Relaxed crystal structures

Ba2BiNpO6 (C2/m), relaxed in r2SCAN:
{"group": "C2/m", "cell": {"a": 10.776, "b": 6.193, "c": 6.281, "beta": 125.68}, "sites": [["Ba", "4i", 0.2507, 0, 0.7405], ["Bi", "2a", 0, 0, 0], ["Np", "2d", 0, 0.5, 0.5], ["O", "4i", 0.2628, 0, 0.1805], ["O", "8j", 0.0482, 0.2603, 0.31]]}

Ra2BiPaO6 (R-3), relaxed in r2SCAN:
{"group": "R-3", "cell": {"a": 6.371, "c": 15.399}, "sites": [["Ra", "6c", 0, 0, 0.2503], ["Bi", "3a", 0, 0, 0], ["Pa", "3b", 0, 0, 0.5], ["O", "18f", 0.2314, 0.3484, 0.0862]]}

Ra2BiPaO6 (R-3), relaxed in HSE06:
{"group": "R-3", "cell": {"a": 6.35, "c": 15.373}, "sites": [["Ra", "6c", 0, 0, 0.2503], ["Bi", "3a", 0, 0, 0], ["Pa", "3b", 0, 0, 0.5], ["O", "18f", 0.2328, 0.3493, 0.0863]]}

Ra2AcBiO6 (C2/m), relaxed in r2SCAN:
{"group": "C2/m", "cell": {"a": 10.974, "b": 6.342, "c": 6.417, "beta": 125.15}, "sites": [["Ra", "4i", 0.2475, 0, 0.7415], ["Ac", "2a", 0, 0, 0], ["Bi", "2d", 0, 0.5, 0.5], ["O", "4i", 0.2692, 0, 0.2033], ["O", "8j", 0.0364, 0.2649, 0.3068]]}

Cs2BiPaO6 (Fm-3m), relaxed in r2SCAN:
{"group": "Fm-3m", "cell": {"a": 8.715}, "sites": [["Cs", "8c", 0.25, 0.25, 0.25], ["Bi", "4a", 0, 0, 0], ["Pa", "4b", 0.5, 0.5, 0.5], ["O", "24e", 0.2489, 0, 0]]}

Ra2AcBiO6 (P21), relaxed in r2SCAN:
{"group": "P2_1", "cell": {"a": 6.196, "b": 6.536, "c": 9.18, "beta": 90.17}, "sites": [["Ra", "2a", 0.7392, 0, 0.7413], ["Ra", "2a", 0.7613, 0.4592, 0.5058], ["Ac", "2a", 0.7389, 0.5523, -0.0033], ["Bi", "2a", 0.7612, -0.0078, 0.2325], ["O", "2a", 0.8801, 0.9261, 0.0155], ["O", "2a", 0.6671, 0.0466, 0.4506], ["O", "2a", 0.4064, 0.7583, 0.8419], ["O", "2a", 0.1028, 0.2059, 0.7085], ["O", "2a", 0.9412, 0.642, 0.7378], ["O", "2a", 0.5176, 0.3247, 0.8293]]}

Ra2AcBiO6 (I4/m), relaxed in r2SCAN:
{"group": "I4/m", "cell": {"a": 6.339, "c": 9.087}, "sites": [["Ra", "4d", 0, 0.5, 0.25], ["Ac", "2a", 0, 0, 0], ["Bi", "2b", 0, 0, 0.5], ["O", "4e", 0, 0, 0.267], ["O", "8h", 0.3157, 0.2215, 0]]}
